Relaxed structures from a DFT study of interstitial O in amorphous In-Ga-Zn oxide (In:Ga:Zn = 3:2:1)

They can include metastable forms and reference structures, such as a clean host or a free molecule. Learned potentials proposed many of the starting structures, and made any amorphous part.

A periodic cell (Ga24In36O103Zn12, charge -1, net moment 1 μB), relaxed in HSE06:
175
Lattice="13.0706 0 0 0 13.0706 0 0 0 13.0706" pbc="T T T"
In 2.15 12.719 0.015
Ga 10.935 2.074 0.201
O 12.087 9.218 0.245
O 7.047 12.255 0.204
Ga 5.474 11.284 0.39
O 10.388 12.123 0.372
Zn 8.116 2.482 0.659
O 8.801 9.286 0.71
In 12.261 11.312 0.73
O 10.215 3.7 0.807
O 6.236 1.774 0.882
O 3.201 1.338 1.03
O 0.585 3.156 0.985
Ga 7.814 5.859 1.03
O 4.46 4.021 1.125
Zn 0.609 8.257 1.122
O 3.848 11.757 1.137
Zn 4.541 5.966 1.158
In 10.502 8.065 1.263
O 5.89 9.754 1.355
O 6.431 6.912 1.46
O 7.637 4.138 1.562
Ga 0.027 5.261 1.563
O 9.579 6.125 1.637
O 0.931 12.159 1.587
O 11.421 1.288 1.775
In 2.552 3.406 1.761
Ga 7.161 0.077 1.867
In 3.803 9.493 2.078
O 1.771 5.385 2.158
O 12.369 7.075 2.171
O 8.506 1.279 2.272
O 1.701 9.314 2.301
Ga 4.092 0.367 2.38
In 7.782 9.774 2.447
In 5.987 3.342 2.479
Ga 10.118 4.497 2.531
O 4.063 7.377 2.522
O 8.297 11.718 2.538
In 10.093 12.799 2.453
O 11.519 11.187 2.737
O 11.989 4.427 2.806
In 12.746 2.399 2.937
O 5.714 12.628 2.906
O 4.66 1.962 3.288
O 9.859 8.676 3.268
Ga 1.236 12.345 3.382
O 5.086 4.967 3.542
Zn 2.56 6.549 3.484
O 1.638 2.917 3.653
In 5.932 6.944 3.67
O 2.897 13.064 3.747
O 7.226 8.57 3.931
O 0.046 0.586 3.985
Ga 11.086 9.903 3.96
O 4.277 10.088 4.005
Zn 8.813 1.936 4.146
O 9.63 3.68 4.07
Ga 12.198 6.943 4.052
Ga 1.148 9.423 4.068
O 7.774 5.99 4.151
O 12.496 8.769 4.345
Ga 8.95 7.371 4.491
O 9.885 0.274 4.583
O 6.989 2.764 4.558
O 10.585 6.352 4.675
O 1.056 11.099 4.707
In 5.463 11.591 4.783
Zn 2.325 1.524 4.874
Ga 5.47 1.795 4.942
O 2.193 8.133 4.858
O 12.212 3.396 5.014
O 0.407 6.081 4.992
Zn 1.066 4.225 5.126
Ga 4.384 4.531 5.149
O 2.846 5.503 5.263
O 10.787 10.889 5.435
O 7.38 10.97 5.411
In 11.856 12.819 5.358
Zn 7.452 4.589 5.496
O 3.962 2.734 5.608
Zn 3.879 8.902 5.637
O 5.384 7.573 5.707
In 10.618 4.566 5.843
O 5.783 0.299 5.894
O 8.679 8.116 6.136
In 6.817 9.066 6.105
Ga 1.767 6.816 6.189
In 9.063 11.778 6.17
O 5.687 4.866 6.366
O 1.65 0.754 6.561
O 4.943 10.358 6.562
O 11.69 1.487 6.655
O 1.388 3.369 6.85
O 8.837 4.558 6.845
O 12.578 11.954 7.093
Ga 0.389 1.908 7.31
O 3.22 7.682 7.296
O 8.854 0.441 7.359
In 1.562 11.922 7.436
In 4.819 6.327 7.544
In 3.425 2.939 7.601
O 0.838 6.761 7.742
O 11.232 8.266 7.713
In 6.786 0.708 7.764
In 11.962 10.146 7.782
O 9.748 10.649 7.941
Ga 10.517 1.171 8.037
O 11.315 4.938 7.964
O 5.527 2.318 8.081
In 9.218 8.541 8.078
O 7.18 9.124 8.225
Ga 4.85 11.057 8.245
Zn 12.098 6.693 8.333
O 1.112 9.94 8.266
O 3.433 12.192 8.365
O 3.721 4.784 8.465
O 6.226 12.119 8.828
In 9.193 4.912 8.881
In 1.952 8 8.946
O 12.789 1.935 9.017
O 9.938 2.584 9.08
O 2.794 2.329 9.414
O 5.593 6.877 9.373
O 1.049 12.607 9.415
O 8.977 7.052 9.545
O 4.653 9.677 9.517
O 10.774 0.074 9.619
Ga 6.21 3.018 9.631
Ga 6.168 8.597 9.623
In 11.907 3.647 9.652
O 7.327 4.467 9.67
Zn 9.85 11.282 9.755
O 7.211 1.456 9.964
O 11.946 10.383 9.956
In 2.945 0.401 10.081
O 12.656 7.424 10.218
In 2.962 4.274 10.341
In 0.95 10.738 10.382
O 2.472 6.405 10.52
In 12.695 0.455 10.626
In 9.195 1.207 10.55
O 10.46 4.732 10.589
O 0.625 4.144 10.746
O 2.274 9.056 10.73
O 8.474 12.224 10.897
In 6.377 12.703 10.873
O 5.172 3.76 11.011
In 6.209 5.698 11.003
O 9.487 9.595 11.015
In 11.483 8.812 11.225
Ga 3.867 10.16 11.199
O 4.666 0.778 11.312
Ga 8.691 7.772 11.261
O 6.896 8.296 11.325
O 2.761 11.634 11.345
In 0.525 6.115 11.476
O 1.487 1.106 11.7
O 5.496 10.966 11.665
O 12.083 2.149 11.832
Ga 3.071 7.518 11.961
O 0.09 11.866 12.013
Ga 0.901 2.829 12.195
O 8.008 5.949 12.23
O 2.683 3.526 12.291
O 4.708 6.546 12.329
O 10.259 7.382 12.27
O 9.308 1.705 12.477
In 10.297 5.279 12.502
In 8.841 11.053 12.625
In 4.558 2.404 12.652
O 3.927 9.029 12.758
O 12.338 5.484 12.987
O 1.565 7.192 12.952
Zn 5.866 8.234 13.043

A periodic cell (Ga24In36O103Zn12, charge -2), relaxed in r2SCAN:
175
Lattice="13.0706 0 0 0 13.0706 0 0 0 13.0706" pbc="T T T"
O 7.006 12.297 0.144
Ga 11.004 2.095 0.238
O 12.105 9.218 0.209
O 10.439 12.163 0.345
Ga 5.469 11.272 0.406
Zn 8.18 2.516 0.693
O 8.801 9.263 0.705
In 12.287 11.294 0.724
O 10.226 3.712 0.805
O 6.273 1.79 0.882
O 0.54 3.244 0.932
O 3.192 1.34 1.042
O 4.47 4.011 1.146
Ga 7.801 5.862 1.058
Zn 0.61 8.231 1.125
O 3.829 11.753 1.131
Zn 4.472 5.955 1.166
In 10.521 8.059 1.253
O 5.902 9.745 1.37
Ga 0.05 5.17 1.475
O 6.401 6.902 1.468
O 7.685 4.142 1.629
O 9.569 6.138 1.645
O 0.936 12.158 1.592
Ga 7.157 0.108 1.817
In 2.518 3.385 1.759
O 11.444 1.359 1.852
O 1.791 5.396 2.101
O 12.348 7.104 2.12
In 3.78 9.469 2.071
O 8.508 1.284 2.285
O 1.668 9.322 2.301
Ga 4.086 0.343 2.38
O 8.322 11.705 2.366
In 10.118 12.818 2.432
In 6.001 3.328 2.494
Ga 10.124 4.516 2.531
O 4.022 7.35 2.538
In 7.801 9.755 2.48
O 11.5 11.146 2.733
O 11.996 4.53 2.803
O 5.727 12.592 2.857
O 4.686 1.921 3.305
In 12.579 2.508 3.267
O 9.829 8.644 3.283
Ga 1.209 12.375 3.385
Zn 2.486 6.533 3.498
O 5.099 4.939 3.563
O 1.628 2.933 3.657
In 5.918 6.913 3.674
O 2.893 13.051 3.759
O 7.207 8.533 3.941
O 13.046 0.562 3.982
O 9.81 3.525 4.03
Ga 12.208 6.882 3.985
Ga 11.076 9.858 3.964
O 4.273 10.087 3.995
O 7.802 5.937 4.126
Ga 1.117 9.432 4.074
Zn 8.81 1.879 4.179
O 12.485 8.725 4.352
Ga 8.988 7.302 4.511
O 9.818 0.184 4.569
O 7.024 2.752 4.577
O 10.618 6.279 4.675
O 0.987 11.119 4.707
Zn 2.354 1.554 4.845
O 0.544 6.131 4.846
In 5.468 11.59 4.76
O 2.216 8.199 4.878
Ga 5.492 1.791 4.971
Zn 1.128 4.271 5.172
Ga 4.423 4.525 5.189
O 12.448 3.286 5.331
O 2.917 5.545 5.294
O 7.409 10.937 5.322
In 11.837 12.718 5.354
Zn 7.497 4.575 5.511
O 10.771 10.808 5.464
O 3.979 2.729 5.621
Zn 3.886 8.926 5.647
O 5.372 7.563 5.712
In 10.756 4.419 5.823
O 5.801 0.277 5.9
In 6.824 9.053 6.088
Ga 1.807 6.859 6.18
O 8.669 8.049 6.152
In 9.049 11.775 6.184
O 5.753 4.863 6.382
O 1.511 0.879 6.469
O 11.486 1.329 6.604
O 4.963 10.365 6.557
O 8.92 4.484 6.789
O 1.45 3.503 6.948
Ga 0.158 2.148 6.983
O 12.563 11.92 7.119
O 3.233 7.708 7.315
O 8.81 0.394 7.428
In 1.528 12.049 7.405
In 4.834 6.334 7.542
In 3.371 2.922 7.625
O 0.82 6.791 7.691
O 11.219 8.229 7.714
In 6.77 0.695 7.806
In 11.978 10.101 7.772
O 11.344 4.914 7.97
O 9.741 10.638 7.956
Ga 10.501 1.138 8.091
O 5.505 2.307 8.087
In 9.207 8.534 8.094
O 7.167 9.143 8.223
Ga 4.817 11.075 8.236
Zn 12.096 6.659 8.312
O 1.135 9.965 8.284
O 3.435 12.274 8.28
O 3.802 4.771 8.486
O 12.693 1.947 8.824
In 9.21 4.875 8.839
In 1.929 8.016 8.95
O 6.191 12.105 8.877
O 9.886 2.574 9.106
O 5.569 6.907 9.388
O 1.069 12.641 9.41
O 2.845 2.352 9.49
O 4.615 9.689 9.503
Ga 6.199 3.035 9.623
O 7.317 4.488 9.623
O 8.948 7.04 9.554
Ga 6.149 8.626 9.625
O 10.771 0.061 9.672
In 11.919 3.627 9.66
Zn 9.856 11.28 9.768
O 11.934 10.402 9.948
O 7.184 1.468 10.016
In 2.968 0.41 10.082
O 12.697 7.458 10.161
In 3.007 4.307 10.359
In 0.95 10.754 10.368
O 2.475 6.419 10.501
In 12.705 0.506 10.57
In 9.182 1.21 10.602
O 10.471 4.755 10.564
O 0.656 4.146 10.718
O 2.276 9.055 10.766
O 8.481 12.217 10.912
In 6.377 12.696 10.93
O 5.198 3.775 11.035
In 6.227 5.722 11
O 9.475 9.603 11.008
In 11.49 8.813 11.206
Ga 3.86 10.151 11.214
Ga 8.687 7.801 11.259
O 6.875 8.276 11.335
O 2.778 11.645 11.319
O 4.651 0.753 11.375
In 0.515 6.123 11.444
O 1.48 1.14 11.69
O 5.503 10.909 11.68
O 12.077 2.188 11.795
Ga 3.064 7.523 11.963
O 0.126 11.89 12.01
Ga 0.914 2.868 12.181
O 10.256 7.388 12.246
O 2.701 3.554 12.314
O 8.008 5.927 12.255
O 4.691 6.544 12.339
O 9.352 1.675 12.541
In 10.258 5.279 12.482
In 4.571 2.419 12.665
In 8.848 11.073 12.672
O 3.909 9.029 12.804
O 12.303 5.528 12.943
O 1.559 7.179 12.945
Zn 5.857 8.229 13.063
In 2.135 12.73 13.068

A periodic cell (Ga24In36O103Zn12, charge -2), relaxed in HSE06:
175
Lattice="13.0706 0 0 0 13.0706 0 0 0 13.0706" pbc="T T T"
In 2.134 12.739 0.003
Ga 10.998 2.11 0.244
O 12.096 9.219 0.213
O 7.028 12.265 0.194
Ga 5.466 11.275 0.406
O 10.411 12.157 0.367
Zn 8.135 2.476 0.677
O 8.819 9.29 0.717
In 12.266 11.299 0.706
O 10.234 3.737 0.787
O 6.236 1.788 0.872
O 0.573 3.27 0.894
O 3.178 1.35 1.039
Ga 7.804 5.846 1.031
Zn 0.605 8.217 1.117
O 3.841 11.778 1.131
O 4.423 4.01 1.156
Zn 4.488 5.954 1.16
In 10.515 8.053 1.259
O 5.895 9.748 1.367
Ga 0.058 5.148 1.468
O 6.415 6.894 1.461
O 7.648 4.128 1.582
O 9.558 6.134 1.643
O 0.923 12.149 1.565
In 2.498 3.373 1.79
Ga 7.163 0.061 1.866
O 11.416 1.385 1.869
O 1.783 5.391 2.121
O 12.335 7.105 2.126
In 3.801 9.458 2.087
O 8.491 1.267 2.277
O 1.701 9.285 2.29
Ga 4.081 0.356 2.376
In 10.116 12.814 2.45
In 5.977 3.331 2.469
Ga 10.142 4.521 2.512
O 4.05 7.352 2.545
In 7.796 9.753 2.463
O 8.317 11.699 2.476
O 11.492 11.143 2.706
O 12.006 4.509 2.793
O 5.712 12.612 2.895
O 4.675 1.938 3.299
In 12.529 2.498 3.324
O 9.839 8.637 3.28
Ga 1.193 12.384 3.356
Zn 2.512 6.534 3.497
O 5.122 4.946 3.563
O 2.862 0.011 3.73
O 1.581 2.924 3.665
In 5.943 6.918 3.671
O 7.201 8.556 3.933
Ga 11.081 9.863 3.944
O 13.017 0.546 3.973
O 9.812 3.548 4.016
Ga 12.214 6.895 3.99
O 4.28 10.1 3.996
O 7.808 5.958 4.144
Ga 1.127 9.426 4.051
Zn 8.811 1.899 4.156
O 12.491 8.735 4.332
Ga 9.002 7.311 4.511
O 9.837 0.212 4.574
O 7.018 2.755 4.57
O 0.992 11.112 4.646
O 10.628 6.289 4.682
In 5.473 11.588 4.778
Zn 2.334 1.552 4.857
O 0.517 6.129 4.885
O 2.212 8.195 4.879
Ga 5.489 1.797 4.954
Zn 1.092 4.267 5.18
Ga 4.418 4.534 5.176
O 2.908 5.544 5.284
O 12.402 3.276 5.367
O 10.747 10.832 5.419
O 7.386 10.95 5.388
In 11.852 12.696 5.363
Zn 7.489 4.578 5.515
O 3.985 2.738 5.617
Zn 3.894 8.921 5.636
O 5.387 7.571 5.709
In 10.743 4.448 5.825
O 5.78 0.289 5.895
O 8.674 8.068 6.141
In 6.828 9.051 6.089
Ga 1.805 6.858 6.18
In 9.056 11.775 6.168
O 5.736 4.877 6.376
O 1.49 0.842 6.469
O 4.946 10.37 6.564
O 11.526 1.258 6.661
O 8.923 4.5 6.794
O 1.467 3.46 6.922
Ga 0.171 2.117 7.024
O 12.611 11.826 7.067
O 3.247 7.695 7.313
O 8.787 0.381 7.411
In 1.532 12.048 7.443
In 4.842 6.336 7.544
In 3.397 2.938 7.615
O 0.836 6.823 7.704
O 11.225 8.23 7.711
In 6.754 0.691 7.789
In 12.009 10.074 7.824
O 9.763 10.636 7.948
O 11.335 4.926 7.988
Ga 10.454 1.118 8.085
O 5.532 2.317 8.084
In 9.218 8.54 8.072
O 7.179 9.132 8.216
Ga 4.812 11.074 8.241
Zn 12.111 6.668 8.33
O 1.156 9.96 8.326
O 3.425 12.262 8.313
O 3.795 4.78 8.476
In 9.212 4.883 8.841
O 12.731 1.971 8.863
In 1.967 8.026 8.947
O 6.179 12.12 8.869
O 9.886 2.556 9.1
O 5.593 6.903 9.38
O 1.057 12.639 9.426
O 2.868 2.347 9.462
O 8.97 7.054 9.541
O 4.635 9.695 9.516
Ga 6.222 3.029 9.626
O 7.327 4.489 9.617
Ga 6.162 8.624 9.619
O 10.761 0.06 9.674
In 11.91 3.632 9.656
Zn 9.842 11.276 9.763
O 7.196 1.463 10.017
O 11.955 10.374 9.969
In 2.956 0.42 10.094
O 12.661 7.431 10.198
In 3.008 4.304 10.335
In 0.956 10.757 10.39
O 2.481 6.421 10.495
In 12.698 0.512 10.575
In 9.183 1.21 10.607
O 10.445 4.715 10.572
O 0.641 4.157 10.718
O 2.288 9.054 10.763
O 8.464 12.222 10.92
In 6.369 12.707 10.912
O 5.218 3.774 11.028
In 6.227 5.709 10.989
O 9.488 9.61 11.02
Ga 8.687 7.799 11.244
In 11.486 8.804 11.225
Ga 3.864 10.161 11.218
O 6.891 8.308 11.325
O 2.767 11.645 11.336
O 4.653 0.765 11.358
In 0.535 6.122 11.449
O 1.486 1.133 11.687
O 5.494 10.948 11.681
O 12.087 2.17 11.813
Ga 3.075 7.527 11.954
O 0.098 11.899 12
Ga 0.93 2.869 12.159
O 7.997 5.94 12.232
O 2.721 3.541 12.255
O 4.703 6.546 12.329
O 10.237 7.391 12.257
O 9.357 1.699 12.529
In 10.281 5.292 12.471
In 4.555 2.422 12.658
In 8.85 11.07 12.656
O 3.927 9.03 12.788
O 12.313 5.554 12.947
O 1.576 7.177 12.936
Zn 5.863 8.222 13.053
